Relaxed structures from a DFT study of gaseous InMe2(OMe); name: methoxodimethylindium

They can include metastable forms and fragments. An ion may have rearranged or come apart. Learned potentials proposed many of the starting structures.

The neutral form of InMe2(OMe) (3 C, 9 H, 1 In and 1 O atoms, singlet), relaxed in ωB97X-D3(BJ):
14
pbc="F F F"
In -0.417 -0.488 0.034
C -0.725 -2.59 -0.03
H -0.107 -3.067 0.746
H -1.776 -2.871 0.125
H -0.391 -2.974 -1.006
C -1.562 1.292 0.299
H -1.196 1.841 1.181
H -1.441 1.947 -0.577
H -2.632 1.079 0.436
C 2.055 1.201 -0.241
O 1.528 -0.1 -0.237
H 1.291 1.991 -0.091
H 2.563 1.418 -1.201
H 2.809 1.323 0.562

The cation of InMe2(OMe) (3 C, 9 H, 1 In and 1 O atoms, charge +1, doublet), relaxed in ωB97X-D3(BJ):
14
pbc="F F F"
In -0.994 -0.428 0.2
C -0.496 -2.407 -0.241
H 0.188 -2.787 0.533
H -1.399 -3.032 -0.27
H 0.007 -2.449 -1.218
C -1.926 1.389 0.63
H -1.532 1.78 1.58
H -1.711 2.11 -0.173
H -3.013 1.253 0.714
C 2.183 0.933 -0.414
O 1.198 0.367 0.353
H 1.911 1.093 -1.468
H 3.091 0.296 -0.311
H 2.493 1.879 0.085

The anion of InMe2(OMe) (3 C, 9 H, 1 In and 1 O atoms, charge -1, doublet), relaxed in ωB97X-D3(BJ):
14
pbc="F F F"
In -0.119 -0.522 0.839
C -0.75 -2.471 0.007
H 0.04 -3.229 0.138
H -1.671 -2.842 0.491
H -0.943 -2.357 -1.075
C -1.521 1.136 0.363
H -1.19 2.095 0.798
H -1.584 1.256 -0.734
H -2.531 0.914 0.749
C 2.055 1.222 -0.311
O 1.594 -0.082 -0.3
H 1.274 1.971 -0.586
H 2.88 1.35 -1.05
H 2.466 1.558 0.672
